Relaxed structures from a DFT study of an O vacancy near the interface of amorphous Al2O3 on amorphous SiO2

They can include metastable forms and reference structures, such as a clean host or a free molecule. Learned potentials proposed many of the starting structures, and made any amorphous part.

A periodic cell (Al52O147Si35, charge +1, net moment 1 μB), relaxed in HSE06:
234
Lattice="11 0 0 0 11 0 0 0 24.3453" pbc="T T T"
Al 5.368 0.996 0.117
Al 2.366 8.376 0.06
Al 2.496 2.888 0.168
O 2.873 6.318 0.239
Si 7.107 7.398 0.277
O 1.038 1.936 0.389
Si 8.882 5.134 0.438
O 4.163 8.706 0.36
O 4.079 2.145 0.519
Al 5.986 4.807 0.607
O 2.331 10.267 0.613
Al 0.832 0.201 0.765
Al 10.512 2.791 0.87
O 9.464 1.5 1.212
O 7.634 4.34 1.177
O 6.049 6.529 1.211
Al 9.842 7.738 1.229
O 8.081 8.28 1.276
Al 3.804 10.029 1.59
O 5.133 0.185 1.734
O 9.555 6.014 1.661
O 1.857 7.965 1.717
O 2.632 3.658 1.808
Al 2.385 6.293 1.97
O 5.427 4.085 2.099
Al 4.172 2.914 2.192
O 10.917 3.529 2.424
O 0.604 10.843 2.522
Al 8.503 1.241 2.581
O 10.511 8.505 2.603
O 7.486 10.815 2.797
Al 5.43 6.755 2.945
Al 7.415 9.071 2.851
Al 1.248 9.173 2.869
Al 7.116 4.088 3.015
Al 10.318 5.126 3.014
O 1.202 5.507 3.003
O 5.819 8.43 3.01
O 7.082 2.248 3.114
Al 1.513 3.659 3.233
O 3.686 6.412 3.228
O 3.064 9.865 3.176
Al 5.925 0.834 3.261
O 4.405 1.958 3.651
O 8.741 4.37 3.721
Al 0.31 0.843 3.935
O 1.64 1.971 3.942
O 9.596 1.338 3.983
O 6.33 5.579 3.97
O 8.402 8.397 4.119
O 10.155 6.262 4.335
Al 10.193 7.989 4.343
O 2.77 4.032 4.485
O 0.971 8.543 4.518
Al 3.857 10.275 4.677
O 5.54 10.819 4.695
Al 3.036 5.72 4.805
Al 3.151 2.299 5.002
Al 9.41 2.387 5.388
O 10.865 3.351 5.39
Al 9.115 5.211 5.355
O 0.227 10.86 5.473
O 2.982 0.503 5.629
O 3.555 8.805 5.632
Al 6.2 5.935 5.785
Al 7.885 8.205 5.819
O 4.368 5.705 5.922
O 7.976 6.385 6.022
Al 1.875 8.32 5.96
O 8.424 3.662 6.112
O 1.977 6.586 6.141
O 7.964 10.028 6.135
Al 6.5 0.026 6.227
O 6.094 7.727 6.189
O 9.835 8.331 6.23
Al 9.675 10.42 6.46
Al 1.577 0.086 6.595
O 6.577 1.668 6.587
O 9.495 1.246 6.729
O 3.523 2.924 6.746
O 10.297 5.521 6.75
Al 4.733 8.55 6.902
Al 10.924 3.944 7.003
O 6.106 4.569 7.019
Al 7.132 3.156 7.146
Al 4.353 4.5 7.321
O 5.605 10.01 7.294
O 1.661 9.451 7.38
O 1.224 1.412 7.678
O 1.502 4.216 7.665
Al 9.817 6.918 7.688
Al 1.781 5.93 7.803
Al 2.393 2.744 8.146
O 10.086 10.504 8.211
Al 10.473 1.317 8.311
O 10.156 3.12 8.392
O 3.412 5.8 8.47
O 3.989 8.734 8.53
O 0.452 6.821 8.631
O 8.773 8.134 8.582
O 8.695 5.718 8.777
O 7.445 3.269 8.939
O 4.437 3.685 9.027
Al 5.698 9.627 9.033
Al 2.409 9.297 9.05
Al 9.014 4.075 9.332
Al 8.94 9.724 9.292
Al 7.725 7.018 9.439
O 7.316 10.375 9.408
O 6.194 7.924 9.643
O 5.072 0.197 9.693
O 1.985 2.696 9.872
Al 5.996 3.659 9.852
O 2.387 10.816 9.943
Al 3.981 5.235 10.106
O 10.834 1.103 10.175
O 5.791 5.311 10.421
O 1.917 8.05 10.361
Al 6.673 0.67 10.542
Al 0.613 6.754 10.456
Al 1.569 1.226 10.774
O 8.284 1.293 10.942
O 9.7 4.206 10.924
O 9.538 9.965 10.887
Al 4.017 10.874 11.041
O 5.963 2.463 11.149
Al 1.499 3.964 11.118
Si 9.652 0.511 11.217
O 4.029 6.738 11.173
O 7.771 6.824 11.18
O 10.252 7.457 11.191
Al 5.891 7.016 11.266
O 3.272 4.167 11.571
Si 3.042 7.959 11.597
O 3.892 9.26 11.579
O 5.773 0.002 11.959
O 2.982 0.909 12.048
O 1.066 5.589 11.974
O 0.95 2.561 12.161
Si 9.03 7.199 12.176
O 7.566 4.04 12.416
Si 9.129 4.384 12.428
O 10.225 0.779 12.703
Si 6.396 3.007 12.664
O 5.985 7.802 12.825
O 9.297 5.855 13.028
O 2.248 7.644 12.963
Si 3.623 4.005 13.191
O 8.54 8.339 13.191
Si 10.823 2.147 13.321
O 5.22 3.933 13.287
O 9.84 3.386 13.448
Si 1.652 6.207 13.424
Si 6.034 0.281 13.53
O 6.763 1.743 13.597
Si 3.171 1.066 13.684
Si 7.041 8.461 13.84
O 3.075 2.663 13.912
O 2.863 5.235 13.903
O 4.572 0.471 14.181
O 6.837 10.061 14.15
O 2.051 0.194 14.417
O 0.561 6.383 14.564
O 0.206 1.844 14.845
O 7.001 7.744 15.274
Si 1.025 0.664 15.587
Si 10.975 6.515 16.077
O 0.156 10.441 16.117
O 10.41 8.008 16.333
O 9.782 5.458 16.36
O 1.852 1.295 16.79
Si 6.852 7.841 16.873
O 1.189 6.218 17.08
Si 10.688 9.339 17.21
O 5.402 7.266 17.272
O 7.067 9.415 17.312
O 7.807 6.722 17.534
O 8.182 1.163 17.571
O 1.684 3.718 17.645
Si 8.853 5.515 17.702
O 8.229 4 17.893
O 3.207 8.29 17.924
O 9.431 9.912 18.018
Si 1.876 2.201 18.109
Si 7.971 10.574 18.063
Si 1.858 5.233 18.16
O 3.418 5.656 18.203
Si 4.208 7.074 18.303
O 0.742 8.992 18.365
Si 8.035 2.509 18.543
O 3.31 2.002 18.827
O 9.769 6.066 18.923
Si 2.213 8.991 18.976
O 0.761 1.676 19.179
O 6.548 2.284 19.178
O 2.647 10.504 19.215
O 7.31 10.774 19.537
O 1.124 5.312 19.608
O 9.076 2.419 19.801
Si 3.347 0.777 19.888
O 4.675 7.196 19.863
Si 6.351 0.959 20.112
O 4.852 0.402 20.177
Si 10.681 5.751 20.225
O 2.328 8.134 20.348
Si 0.816 1.372 20.789
O 9.757 4.686 21.001
Si 3.635 7.502 21.074
O 2.402 1.203 21.157
Si 9.603 3.121 21.176
O 10.988 0.092 21.291
O 10.977 6.824 21.363
O 0.096 2.6 21.541
O 6.629 1.351 21.624
O 3.333 6.191 21.956
O 4.304 8.602 22.051
O 9.917 8.961 22.113
O 8.586 2.825 22.392
Si 10.103 10.499 22.527
Si 10.992 7.848 22.602
O 8.675 0.224 22.698
Si 7.722 1.514 22.781
O 1.501 8.315 22.941
O 2.482 4.053 23.285
Si 3.415 5.352 23.331
Si 5.038 9.135 23.352
O 5.109 10.707 23.376
O 6.449 8.354 23.546
O 4.948 4.905 23.625
O 7.972 6.204 23.914
O 10.448 7.338 24.041
O 10.808 10.499 23.962
O 6.889 1.728 24.149
O 9.973 4.14 24.246

A periodic cell (Al52O147Si35, charge +1, net moment 1 μB), relaxed in HSE06:
234
Lattice="11 0 0 0 11 0 0 0 24.3453" pbc="T T T"
Al 2.347 8.431 0.018
Al 5.369 1.001 0.089
Al 2.49 2.887 0.098
O 2.862 6.328 0.174
Si 7.121 7.42 0.252
O 4.146 8.735 0.302
O 1.024 1.953 0.369
Si 8.893 5.158 0.428
O 4.067 2.139 0.474
Al 5.99 4.815 0.577
O 2.312 10.302 0.594
Al 0.8 0.222 0.771
Al 10.507 2.811 0.867
O 7.644 4.36 1.157
O 6.053 6.544 1.163
Al 9.854 7.749 1.211
O 9.483 1.509 1.252
O 8.096 8.299 1.256
Al 3.795 10.045 1.553
O 5.142 0.176 1.695
O 2.625 3.686 1.721
O 9.548 6.037 1.662
O 1.842 7.987 1.664
Al 2.378 6.314 1.897
Al 4.159 2.932 2.139
O 5.43 4.083 2.058
O 10.899 3.568 2.414
O 0.584 10.839 2.528
Al 8.513 1.263 2.622
O 10.513 8.491 2.6
Al 7.431 9.083 2.84
Al 1.243 9.172 2.849
O 7.496 10.829 2.807
Al 5.432 6.775 2.886
Al 7.133 4.1 2.993
Al 10.305 5.155 3.02
O 1.208 5.543 2.965
O 5.835 8.443 2.968
O 7.077 2.262 3.106
Al 1.517 3.678 3.142
O 3.687 6.44 3.141
O 3.061 9.849 3.138
Al 5.916 0.844 3.225
O 4.381 1.943 3.579
O 8.749 4.389 3.736
O 1.608 1.988 3.865
O 6.356 5.601 3.889
Al 0.3 0.837 3.953
O 9.592 1.35 4.038
O 8.415 8.412 4.122
Al 10.2 7.982 4.343
O 2.778 4.041 4.359
O 10.185 6.251 4.38
O 0.963 8.561 4.508
Al 3.837 10.27 4.641
Al 3.009 5.73 4.696
O 5.523 10.812 4.655
Al 3.107 2.298 4.912
Al 9.146 5.173 5.404
Al 9.449 2.338 5.504
O 10.913 3.271 5.533
O 0.229 10.868 5.511
O 2.947 0.494 5.562
O 3.531 8.797 5.604
Al 6.206 5.923 5.689
O 4.376 5.674 5.768
Al 7.9 8.173 5.815
O 7.977 6.36 6.012
Al 1.851 8.327 5.953
O 8.422 3.622 6.14
O 1.984 6.586 6.096
O 6.082 7.722 6.082
O 9.844 8.331 6.247
O 7.929 9.982 6.21
Al 6.465 10.995 6.187
Al 9.678 10.364 6.514
Al 1.596 0.125 6.616
O 6.566 1.624 6.578
O 3.452 2.923 6.577
O 9.487 1.177 6.818
O 10.34 5.488 6.801
Al 4.722 8.487 6.828
O 6.098 4.567 6.922
Al 7.082 3.132 7.136
Al 0.016 3.923 7.121
Al 4.347 4.43 7.144
O 5.454 10.016 7.237
O 1.704 9.464 7.394
O 1.293 1.42 7.75
O 1.607 4.247 7.774
Al 1.881 5.959 7.78
Al 9.875 6.88 7.76
Al 2.608 2.784 8.24
O 3.619 5.917 8.256
O 10.127 10.432 8.265
Al 10.526 1.282 8.356
O 10.147 3.083 8.447
O 0.572 6.885 8.63
O 8.787 8.052 8.642
O 3.919 8.506 8.582
O 4.342 3.461 8.746
O 8.717 5.644 8.78
O 7.277 3.269 8.934
Al 5.757 9.664 8.921
O 6.127 7.806 9.063
Al 2.328 9.247 9.095
Al 8.897 3.974 9.329
Al 8.965 9.648 9.325
Al 4.633 6.812 9.367
Al 7.644 6.881 9.368
O 7.32 10.309 9.407
O 5.047 0.129 9.676
Al 5.722 3.721 9.779
O 2.026 2.675 9.939
O 2.385 10.756 9.999
O 5.908 5.494 10.139
O 10.837 1.053 10.214
Al 6.655 0.681 10.497
Al 0.691 6.655 10.496
O 2.024 7.979 10.476
Al 1.557 1.23 10.825
O 8.256 1.307 10.852
O 9.451 4.128 10.95
O 9.479 9.955 10.938
O 4.314 6.966 11.148
O 7.706 7.014 11.138
O 10.291 7.424 11.14
Al 3.997 10.874 11.074
Si 9.606 0.513 11.22
O 5.864 2.592 11.166
Al 1.659 3.942 11.204
Al 6.038 6.55 11.713
Si 3.139 7.979 11.738
O 3.832 9.361 11.848
O 5.775 0.034 11.917
O 3.259 4.006 11.869
O 2.96 0.924 12.091
O 1.088 5.553 12.052
Si 9.058 7.254 12.124
O 0.874 2.56 12.19
Si 8.979 4.386 12.448
O 7.359 4.22 12.526
O 10.095 0.809 12.725
Si 6.271 3.044 12.715
O 9.216 5.885 12.957
O 2.436 7.476 13.076
O 6.099 7.485 13.15
O 8.596 8.369 13.182
Si 10.73 2.173 13.322
Si 3.53 3.881 13.434
Si 6.019 0.254 13.504
O 9.687 3.378 13.465
O 5.148 3.883 13.529
Si 1.655 6.121 13.524
O 6.727 1.733 13.557
Si 3.131 0.97 13.743
Si 7.157 8.411 13.961
O 6.809 10.005 14.095
O 4.557 0.366 14.166
O 3.033 2.52 14.157
O 2.735 5.096 14.162
O 1.986 0.096 14.443
O 0.49 6.446 14.566
O 0.164 1.849 14.829
O 7.286 7.834 15.44
Si 0.966 0.663 15.582
Si 10.923 6.549 16.091
O 0.047 10.491 16.145
O 9.696 5.527 16.366
O 10.381 8.043 16.381
O 1.813 1.286 16.778
Si 6.887 7.874 16.997
O 1.139 6.203 17.076
O 5.397 7.29 17.195
Si 10.654 9.376 17.25
O 7.018 9.444 17.47
O 8.176 1.174 17.63
O 1.636 3.707 17.646
O 7.767 6.738 17.73
Si 8.836 5.535 17.755
O 8.227 4.015 17.918
O 3.176 8.262 17.86
Si 1.844 2.188 18.1
Si 1.85 5.225 18.136
O 3.416 5.641 18.117
O 9.408 9.912 18.103
Si 4.199 7.062 18.228
Si 7.963 10.603 18.167
O 0.747 9.048 18.37
Si 8.032 2.535 18.581
O 3.28 2.014 18.821
O 9.817 6.037 18.939
Si 2.234 8.998 18.936
O 0.738 1.639 19.172
O 6.54 2.332 19.208
O 2.726 10.495 19.151
O 1.177 5.325 19.615
O 7.333 10.843 19.647
O 9.074 2.453 19.837
O 4.678 7.185 19.785
Si 3.348 0.78 19.87
O 4.854 0.457 20.209
Si 6.343 1.028 20.168
Si 10.733 5.75 20.239
O 2.355 8.15 20.311
Si 0.798 1.337 20.781
O 9.825 4.694 21.047
Si 3.665 7.506 21.019
O 2.382 1.149 21.139
Si 9.632 3.131 21.21
O 10.95 0.073 21.289
O 0.006 6.859 21.345
O 0.117 2.576 21.548
O 6.6 1.464 21.671
O 3.357 6.201 21.906
O 4.352 8.603 21.988
O 9.873 8.955 22.14
O 8.624 2.838 22.434
Si 10.065 10.498 22.534
Si 10.993 7.869 22.592
O 8.638 0.231 22.688
Si 7.723 1.548 22.81
O 1.494 8.382 22.895
O 2.499 4.054 23.215
Si 3.424 5.359 23.281
Si 5.048 9.15 23.306
O 5.125 10.723 23.328
O 6.46 8.378 23.526
O 4.955 4.913 23.592
O 8 6.232 23.893
O 10.494 7.333 24.038
O 10.772 10.512 23.97
O 6.902 1.741 24.185
O 9.99 4.166 24.243

A periodic cell (Al52O147Si35), relaxed in HSE06:
234
Lattice="11 0 0 0 11 0 0 0 24.3453" pbc="T T T"
Al 5.358 1.008 0.128
Al 2.375 8.415 0.055
Al 2.499 2.913 0.153
O 2.878 6.343 0.219
Si 7.115 7.418 0.265
O 1.042 1.96 0.375
Si 8.884 5.154 0.423
O 4.175 8.721 0.359
O 4.077 2.165 0.512
Al 5.987 4.824 0.597
O 2.356 10.295 0.605
Al 0.854 0.223 0.761
Al 10.512 2.809 0.859
O 9.456 1.524 1.197
O 7.635 4.356 1.15
O 6.058 6.546 1.194
Al 9.839 7.762 1.234
O 8.082 8.307 1.261
O 9.548 6.038 1.645
Al 3.817 10.032 1.605
O 5.131 0.202 1.737
O 1.864 7.998 1.706
O 2.636 3.691 1.782
Al 2.386 6.321 1.951
O 5.43 4.104 2.084
Al 4.168 2.941 2.189
O 10.918 3.544 2.41
O 0.612 10.868 2.512
Al 8.505 1.263 2.575
O 10.512 8.532 2.599
Al 7.407 9.095 2.842
O 7.487 10.838 2.785
Al 5.434 6.776 2.932
Al 1.25 9.196 2.874
Al 7.121 4.108 3.004
Al 10.318 5.146 2.993
O 1.191 5.53 2.955
O 5.804 8.458 2.967
O 7.083 2.27 3.099
Al 1.516 3.686 3.208
O 3.689 6.434 3.201
O 3.062 9.885 3.178
Al 5.924 0.862 3.263
O 4.412 1.987 3.642
O 8.748 4.393 3.684
Al 0.319 0.876 3.93
O 1.654 1.999 3.906
O 6.343 5.6 3.945
O 9.598 1.353 3.972
O 8.387 8.392 4.093
O 10.16 6.271 4.319
Al 10.191 7.999 4.334
O 2.771 4.065 4.448
O 0.972 8.556 4.511
Al 3.858 10.296 4.683
O 5.543 10.836 4.683
Al 3.05 5.747 4.79
Al 3.15 2.333 5
Al 9.118 5.2 5.337
Al 9.41 2.373 5.405
O 10.87 3.321 5.399
O 0.243 10.893 5.458
O 2.984 0.533 5.609
O 3.558 8.812 5.61
Al 6.213 5.94 5.774
Al 7.889 8.212 5.806
O 4.394 5.711 5.878
O 7.987 6.388 6.003
Al 1.873 8.339 5.96
O 8.384 3.65 6.055
O 2.002 6.598 6.1
O 7.969 10.037 6.107
Al 6.503 0.03 6.227
O 6.099 7.732 6.159
O 9.835 8.346 6.181
Al 9.687 10.425 6.439
Al 1.587 0.134 6.595
O 6.565 1.671 6.59
O 9.49 1.236 6.732
O 3.521 2.953 6.711
O 10.289 5.488 6.713
Al 4.729 8.539 6.884
Al 10.956 3.93 7.011
O 6.105 4.582 7.019
Al 7.126 3.163 7.146
Al 4.349 4.521 7.303
O 5.6 10.001 7.267
O 1.682 9.497 7.351
Al 9.829 6.906 7.636
O 1.251 1.45 7.69
O 1.528 4.236 7.659
Al 1.819 5.948 7.782
Al 2.464 2.797 8.219
O 10.107 10.483 8.178
Al 10.495 1.309 8.325
O 10.135 3.109 8.368
O 3.468 5.813 8.409
O 0.477 6.922 8.467
O 8.76 8.116 8.51
O 3.987 8.729 8.508
O 8.727 5.699 8.756
O 7.406 3.283 8.939
O 4.336 3.625 8.996
Al 2.406 9.331 9.031
Al 5.7 9.589 9.007
Al 8.937 9.703 9.232
Al 9.004 4.054 9.34
O 7.314 10.36 9.342
Al 7.755 6.999 9.418
O 6.216 7.896 9.619
O 5.048 0.098 9.719
Al 5.913 3.627 9.837
O 1.933 2.75 9.911
O 2.395 10.836 9.955
Al 3.856 5.258 10.136
O 10.821 1.044 10.158
Al 0.688 6.661 10.28
O 1.896 8.103 10.281
O 5.702 5.27 10.404
Al 6.659 0.612 10.531
Al 1.569 1.259 10.796
O 9.535 9.872 10.832
O 8.28 1.203 10.925
O 9.726 4.134 10.914
O 5.94 2.39 11.104
O 4.03 6.804 11.117
O 7.793 6.766 11.147
Al 3.992 10.802 11.087
Si 9.652 0.417 11.196
Al 1.422 4.043 11.213
Al 5.886 6.97 11.236
O 10.331 7.259 11.173
O 3.266 4.202 11.63
Si 2.935 7.919 11.579
O 3.705 9.263 11.788
O 5.781 10.91 11.951
O 3.049 0.945 12.054
O 0.916 2.401 12.148
Si 9.079 7.089 12.146
O 7.559 3.993 12.299
Si 9.141 4.295 12.414
Si 6.415 2.947 12.61
O 0.903 4.957 12.644
O 10.196 0.635 12.699
O 2.041 7.37 12.787
O 6.024 7.76 12.797
O 9.257 5.761 13.05
Si 3.654 4.022 13.237
O 8.59 8.255 13.152
Si 10.786 2.029 13.289
O 5.253 3.842 13.284
O 9.717 3.2 13.416
Si 6.068 0.235 13.508
O 6.827 1.682 13.527
Si 1.653 5.996 13.585
Si 3.213 1.092 13.684
Si 7.093 8.411 13.801
O 3.068 2.68 13.947
O 3.074 5.297 14.044
O 6.879 10.012 14.124
O 4.625 0.497 14.183
O 2.116 0.198 14.443
O 0.169 1.764 14.826
O 0.706 6.446 14.789
O 7.04 7.726 15.264
Si 1.054 0.653 15.578
O 0.223 10.415 16.146
Si 10.993 6.552 16.212
O 9.809 5.466 16.439
O 10.354 8.023 16.438
O 1.838 1.341 16.785
Si 6.865 7.846 16.855
O 1.138 6.307 17.31
O 5.402 7.288 17.259
O 7.088 9.423 17.302
Si 10.688 9.371 17.255
O 8.149 1.196 17.586
O 7.8 6.738 17.569
O 1.698 3.763 17.675
Si 8.847 5.532 17.749
O 8.202 4.025 17.929
O 3.208 8.318 17.925
O 9.439 9.991 18.046
Si 1.87 2.233 18.105
Si 7.958 10.599 18.062
Si 1.856 5.25 18.269
O 3.416 5.689 18.288
Si 4.217 7.107 18.306
O 0.727 9.027 18.427
Si 8.014 2.533 18.565
O 3.3 2.02 18.833
O 9.748 6.063 18.993
Si 2.214 9.005 18.986
O 0.753 1.705 19.178
O 6.53 2.308 19.21
O 2.654 10.516 19.232
O 7.278 10.785 19.532
O 1.11 5.238 19.716
O 9.058 2.443 19.824
Si 3.333 0.8 19.898
O 4.711 7.26 19.859
Si 6.338 0.973 20.129
O 4.835 0.434 20.213
Si 10.666 5.738 20.285
O 2.338 8.133 20.348
Si 0.8 1.401 20.784
O 9.714 4.705 21.076
Si 3.658 7.527 21.068
O 2.383 1.225 21.163
Si 9.586 3.132 21.205
O 10.96 0.127 21.282
O 10.984 6.829 21.398
O 0.091 2.629 21.544
O 6.638 1.351 21.639
O 3.363 6.208 21.939
O 4.303 8.631 22.054
O 9.931 8.98 22.11
O 8.59 2.811 22.428
Si 10.105 10.517 22.529
Si 0.007 7.874 22.613
O 8.664 0.208 22.725
Si 7.719 1.504 22.807
O 1.516 8.35 22.933
O 2.491 4.075 23.266
Si 3.424 5.373 23.318
Si 5.045 9.156 23.353
O 5.117 10.726 23.375
O 6.454 8.371 23.53
O 4.955 4.921 23.612
O 7.987 6.232 23.895
O 10.833 10.528 23.951
O 10.47 7.378 24.054
O 6.884 1.73 24.168
O 9.984 4.166 24.236

A periodic cell (Al52O147Si35, charge -1, net moment 1 μB), relaxed in HSE06:
234
Lattice="11 0 0 0 11 0 0 0 24.3453" pbc="T T T"
Al 5.356 1.001 0.131
Al 2.5 2.912 0.145
Al 2.381 8.421 0.053
O 2.87 6.345 0.204
Si 7.125 7.418 0.258
O 4.184 8.714 0.339
O 1.042 1.957 0.357
Si 8.881 5.148 0.419
O 4.079 2.166 0.497
Al 5.978 4.825 0.595
O 2.377 10.291 0.597
Al 0.875 0.219 0.755
Al 10.511 2.805 0.852
O 7.629 4.353 1.137
O 9.445 1.524 1.175
O 6.065 6.547 1.181
Al 9.844 7.755 1.241
O 8.092 8.31 1.249
O 9.548 6.032 1.637
Al 3.834 10.007 1.62
O 5.133 0.196 1.731
O 1.872 8.002 1.702
O 2.633 3.686 1.768
Al 2.384 6.32 1.944
O 5.424 4.103 2.078
Al 4.165 2.937 2.187
O 10.912 3.537 2.4
O 0.615 10.863 2.499
Al 8.506 1.268 2.566
O 10.518 8.527 2.601
Al 7.404 9.102 2.833
O 7.489 10.842 2.774
O 1.18 5.525 2.932
Al 5.433 6.789 2.927
O 5.792 8.478 2.917
Al 1.254 9.191 2.886
Al 7.112 4.11 3.009
Al 10.315 5.141 2.992
O 7.083 2.272 3.089
Al 1.514 3.683 3.199
O 3.691 6.43 3.185
O 3.058 9.884 3.184
Al 5.925 0.864 3.263
O 4.413 1.984 3.638
O 8.745 4.39 3.677
Al 0.323 0.87 3.923
O 1.651 2 3.898
O 6.341 5.607 3.934
O 9.605 1.362 3.956
O 8.38 8.394 4.083
O 10.15 6.272 4.311
Al 10.189 8.001 4.341
O 2.778 4.061 4.427
O 0.965 8.556 4.521
Al 3.854 10.301 4.693
O 5.544 10.836 4.681
Al 3.052 5.744 4.782
Al 3.152 2.339 4.999
Al 9.108 5.203 5.334
Al 9.41 2.381 5.392
O 10.865 3.339 5.394
O 0.241 10.901 5.456
O 2.986 0.551 5.611
O 3.55 8.823 5.621
Al 6.204 5.943 5.772
Al 7.874 8.215 5.796
O 4.39 5.695 5.877
O 8.376 3.65 6.05
O 7.975 6.389 5.996
Al 1.873 8.33 5.975
O 1.984 6.577 6.073
O 6.085 7.741 6.122
O 7.964 10.042 6.104
Al 6.494 0.028 6.232
O 9.82 8.343 6.186
Al 9.681 10.431 6.433
Al 1.588 0.143 6.597
O 6.55 1.666 6.616
O 9.486 1.246 6.722
O 3.509 2.967 6.72
O 10.271 5.496 6.712
Al 4.714 8.517 6.901
Al 10.95 3.945 7.009
O 6.108 4.588 7.032
Al 7.121 3.162 7.148
Al 4.352 4.524 7.312
O 5.597 9.988 7.27
O 1.667 9.51 7.362
Al 9.822 6.914 7.64
O 1.237 1.462 7.692
O 1.515 4.254 7.672
Al 1.826 5.97 7.767
Al 2.442 2.805 8.213
O 10.086 10.498 8.18
Al 10.48 1.318 8.316
O 10.131 3.12 8.369
O 3.465 5.813 8.424
O 0.463 6.903 8.485
O 8.764 8.12 8.533
O 3.991 8.755 8.549
O 8.724 5.704 8.766
O 7.41 3.282 8.947
O 4.346 3.638 9.015
Al 2.39 9.33 9.032
Al 5.686 9.6 9.012
Al 8.925 9.711 9.235
Al 9.001 4.061 9.342
Al 7.743 7.002 9.418
O 7.304 10.371 9.352
O 6.214 7.91 9.649
O 5.043 0.119 9.729
Al 5.921 3.632 9.844
O 1.933 2.76 9.915
O 2.378 10.831 9.978
Al 3.869 5.258 10.141
O 10.81 1.058 10.16
Al 0.685 6.654 10.286
O 1.889 8.101 10.297
O 5.71 5.271 10.434
Al 6.652 0.62 10.536
Al 1.561 1.268 10.789
O 9.529 9.88 10.836
O 8.271 1.21 10.948
O 9.7 4.135 10.929
O 5.945 2.402 11.123
O 4.03 6.808 11.129
Al 3.976 10.796 11.082
Si 9.646 0.425 11.197
Al 1.422 4.062 11.215
O 7.8 6.772 11.156
Al 5.888 6.977 11.245
O 10.346 7.265 11.201
O 3.267 4.207 11.647
Si 2.932 7.921 11.588
O 3.691 9.27 11.821
O 5.782 10.906 11.959
O 3.061 0.96 12.053
O 0.916 2.403 12.15
Si 9.083 7.093 12.153
O 7.55 4.006 12.354
Si 9.133 4.301 12.431
Si 6.41 2.947 12.63
O 10.192 0.641 12.704
O 0.909 4.937 12.681
O 2.049 7.363 12.805
O 6.025 7.753 12.817
O 9.259 5.769 13.066
O 8.593 8.26 13.165
Si 10.786 2.035 13.287
O 5.243 3.828 13.315
Si 3.647 4.018 13.251
O 9.72 3.206 13.43
Si 6.064 0.233 13.512
O 6.824 1.678 13.546
Si 1.661 5.991 13.598
Si 3.215 1.091 13.679
Si 7.096 8.412 13.808
O 3.056 2.675 13.963
O 3.079 5.292 14.069
O 6.871 10.01 14.142
O 4.622 0.496 14.194
O 2.113 0.187 14.428
O 0.171 1.765 14.827
O 0.718 6.451 14.806
O 7.054 7.725 15.275
Si 1.06 0.651 15.564
O 0.227 10.42 16.148
Si 10.997 6.554 16.22
O 9.809 5.472 16.448
O 10.359 8.025 16.448
O 1.861 1.336 16.766
Si 6.866 7.842 16.861
O 1.132 6.303 17.33
O 5.403 7.274 17.256
O 7.083 9.419 17.313
Si 10.692 9.378 17.255
O 8.15 1.196 17.581
O 7.803 6.741 17.587
O 1.687 3.753 17.67
Si 8.851 5.536 17.759
O 8.206 4.027 17.93
O 3.196 8.286 17.903
O 9.439 9.993 18.043
Si 1.874 2.221 18.089
Si 7.958 10.6 18.062
Si 1.852 5.236 18.274
O 3.416 5.666 18.286
Si 4.215 7.087 18.298
O 0.731 9.043 18.429
Si 8.019 2.534 18.561
O 3.301 2.021 18.829
O 9.753 6.06 19.005
Si 2.226 8.998 18.968
O 0.756 1.672 19.148
O 6.533 2.312 19.201
O 2.703 10.502 19.182
O 7.282 10.791 19.532
O 1.109 5.217 19.722
O 9.065 2.44 19.817
O 4.708 7.252 19.846
Si 3.341 0.79 19.881
Si 6.346 0.982 20.131
O 4.844 0.448 20.216
Si 10.669 5.725 20.299
O 2.347 8.14 20.337
Si 0.796 1.385 20.759
O 2.374 1.182 21.139
O 9.705 4.695 21.079
Si 3.664 7.529 21.065
Si 9.603 3.119 21.202
O 10.92 0.139 21.255
O 0 6.81 21.411
O 0.123 2.641 21.502
O 6.658 1.37 21.631
O 3.363 6.208 21.926
O 4.325 8.636 22.032
O 9.954 8.97 22.093
O 8.638 2.761 22.435
Si 10.103 10.507 22.52
Si 0.027 7.871 22.617
O 8.643 0.16 22.724
Si 7.73 1.479 22.816
O 1.538 8.352 22.917
O 2.497 4.072 23.25
Si 3.424 5.375 23.312
Si 5.058 9.156 23.344
O 5.136 10.727 23.357
O 6.467 8.367 23.514
O 4.958 4.929 23.598
O 8.005 6.239 23.884
O 10.858 10.542 23.922
O 10.494 7.394 24.061
O 6.887 1.718 24.162
O 9.983 4.164 24.225
